Relaxed surfaces of FeAlCo2 (Fm-3m)

Miller indices refer to the conventional cell with roughly a = 5.7 Å. A slab's termination, or an adsorbate's site, needn't be the most stable one. Unless it was free, the lattice is the bulk crystal's, which may come from another functional.

A (110) slab (4 Al, 8 Co and 4 Fe atoms, net moment 20.5 μB), relaxed in RPBE:
16
Lattice="4.0654 0 0 0 5.7494 0 0 0 20.2382" pbc="T T F"
Al 0 2.875 6.979
Fe 0 0 7.118
Co 2.033 1.441 7.139
Co 2.033 4.309 7.139
Al 2.033 0 9.132
Co 0 1.439 9.082
Fe 2.033 2.875 9.091
Co 0 4.311 9.082
Fe 0 0 11.147
Al 0 2.875 11.107
Co 2.033 1.436 11.156
Co 2.033 4.314 11.156
Co 0 1.434 13.099
Fe 2.033 2.875 13.12
Co 0 4.315 13.099
Al 2.033 0 13.26

A (110) slab with H added as an adsorbate (8 Al, 16 Co, 8 Fe and 1 H atoms, net moment 40.6 μB), relaxed in RPBE with the first 16 atoms held:
33
Lattice="4.0654 5.7494 0 -4.0654 5.7494 0 0 0 20.2382" pbc="T T F"
Al 0 2.875 5.729
Al 0 8.624 5.729
Fe 0 0 5.868
Co -2.033 4.309 5.889
Co 2.033 4.309 5.889
Fe 0 5.749 5.868
Co -2.033 7.19 5.889
Co 2.033 7.19 5.889
Co 0 1.439 7.832
Fe -2.033 2.875 7.841
Fe 2.033 2.875 7.841
Co 0 4.311 7.832
Co 0 7.188 7.832
Co 0 10.06 7.832
Al -2.033 5.749 7.882
Al 2.033 5.749 7.882
Al 0 2.875 9.847
Fe -0.001 0.007 9.898
Co -2.036 4.313 9.904
Co 2.032 4.315 9.904
Fe -0.001 5.742 9.898
Co -2.034 7.184 9.904
Co 2.029 7.186 9.904
Al 0.001 8.624 9.858
Co -0.001 1.454 11.849
Co -0.001 4.296 11.849
Co -0.002 7.178 11.841
Co -0.002 10.07 11.841
Fe -2.005 8.624 11.882
Fe 2.018 8.624 11.9
Al -2.035 5.745 12.012
Al 2.031 5.754 12.012
H -0.357 2.875 12.784

A (110) slab with H added as an adsorbate (8 Al, 16 Co, 8 Fe and 1 H atoms, net moment 40.6 μB), relaxed in RPBE with the first 16 atoms held:
33
Lattice="4.0654 5.7494 0 -4.0654 5.7494 0 0 0 20.2382" pbc="T T F"
Al 0 2.875 5.729
Al 0 8.624 5.729
Fe 0 0 5.868
Co -2.033 4.309 5.889
Co 2.033 4.309 5.889
Fe 0 5.749 5.868
Co -2.033 7.19 5.889
Co 2.033 7.19 5.889
Co 0 1.439 7.832
Fe -2.033 2.875 7.841
Fe 2.033 2.875 7.841
Co 0 4.311 7.832
Co 0 7.188 7.832
Co 0 10.06 7.832
Al -2.033 5.749 7.882
Al 2.033 5.749 7.882
Al 0 2.875 9.845
Fe 0 0.003 9.892
Co -2.034 4.312 9.904
Co 2.034 4.312 9.904
Fe 0 5.746 9.892
Co -2.032 7.186 9.904
Co 2.032 7.186 9.904
Al 0 8.624 9.858
Co 0 1.44 11.842
Co 0 4.31 11.842
Co 0 7.179 11.838
Co 0 10.069 11.838
Fe -2.021 8.624 11.898
Fe 2.021 8.624 11.898
Al -2.033 5.75 12.013
Al 2.033 5.75 12.013
H 0 2.874 12.789

A (110) slab with N added as an adsorbate (8 Al, 16 Co, 8 Fe and 1 N atoms, net moment 39.2 μB), relaxed in RPBE with the first 16 atoms held:
33
Lattice="4.0654 5.7494 0 -4.0654 5.7494 0 0 0 20.2382" pbc="T T F"
Al 0 2.875 5.729
Al 0 8.624 5.729
Fe 0 0 5.868
Co -2.033 4.309 5.889
Co 2.033 4.309 5.889
Fe 0 5.749 5.868
Co -2.033 7.19 5.889
Co 2.033 7.19 5.889
Co 0 1.439 7.832
Fe -2.033 2.875 7.841
Fe 2.033 2.875 7.841
Co 0 4.311 7.832
Co 0 7.188 7.832
Co 0 10.06 7.832
Al -2.033 5.749 7.882
Al 2.033 5.749 7.882
Al 0 2.875 9.869
Co -2.016 4.308 9.918
Co 2.016 4.308 9.918
Fe 0 5.793 9.869
Co -2.049 7.191 9.918
Co 2.049 7.191 9.918
Al 0 8.624 9.852
Fe 0 11.455 9.869
Co 0 7.248 11.84
Co 0 10 11.84
Co 0 1.244 11.859
Co 0 4.505 11.859
Fe -1.997 2.875 11.953
Fe 1.997 2.875 11.953
Al -2.033 5.749 12.006
Al 2.033 5.749 12.006
N 0 2.875 12.496

A (110) slab with N added as an adsorbate (8 Al, 16 Co, 8 Fe and 1 N atoms, net moment 39.7 μB), relaxed in RPBE with the first 16 atoms held:
33
Lattice="4.0654 5.7494 0 -4.0654 5.7494 0 0 0 20.2382" pbc="T T F"
Al 0 2.875 5.729
Al 0 8.624 5.729
Fe 0 0 5.868
Co -2.033 4.309 5.889
Co 2.033 4.309 5.889
Fe 0 5.749 5.868
Co -2.033 7.19 5.889
Co 2.033 7.19 5.889
Co 0 1.439 7.832
Fe -2.033 2.875 7.841
Fe 2.033 2.875 7.841
Co 0 4.311 7.832
Co 0 7.188 7.832
Co 0 10.06 7.832
Al -2.033 5.749 7.882
Al 2.033 5.749 7.882
Al -0.003 2.875 9.822
Co -2.025 4.313 9.925
Co 2.017 4.31 9.918
Fe -0.003 5.772 9.87
Co -2.048 7.189 9.918
Co 2.04 7.186 9.925
Al 0.006 8.624 9.863
Fe -0.003 11.476 9.87
Co 0.008 7.194 11.842
Co 0.008 10.055 11.842
Co -0.018 1.46 11.865
Co -0.018 4.289 11.865
Fe -1.975 8.624 11.929
Al 2.027 5.716 11.989
Al -2.038 5.783 11.989
Fe 1.995 8.624 11.972
N -0.433 2.875 12.859

A (110) slab (8 Al, 16 Co and 8 Fe atoms, net moment 41 μB), relaxed in RPBE with the first 16 atoms held:
32
Lattice="4.0654 5.7494 0 -4.0654 5.7494 0 0 0 20.2382" pbc="T T F"
Al 0 2.875 5.729
Al 0 8.624 5.729
Fe 0 0 5.868
Co -2.033 4.309 5.889
Co 2.033 4.309 5.889
Fe 0 5.749 5.868
Co -2.033 7.19 5.889
Co 2.033 7.19 5.889
Co 0 1.439 7.832
Fe -2.033 2.875 7.841
Fe 2.033 2.875 7.841
Co 0 4.311 7.832
Co 0 7.188 7.832
Co 0 10.06 7.832
Al -2.033 5.749 7.882
Al 2.033 5.749 7.882
Fe 0 0 9.894
Al 0 2.875 9.858
Co -2.031 4.314 9.904
Co 2.031 4.314 9.904
Fe 0 5.75 9.894
Co -2.035 7.185 9.904
Co 2.035 7.185 9.904
Al 0 8.624 9.856
Co 0 7.182 11.843
Co 0 10.066 11.843
Co 0 1.435 11.853
Co 0 4.314 11.853
Fe -2.03 8.624 11.868
Fe 2.03 8.624 11.868
Al -2.033 5.749 12.009
Al 2.033 5.749 12.009
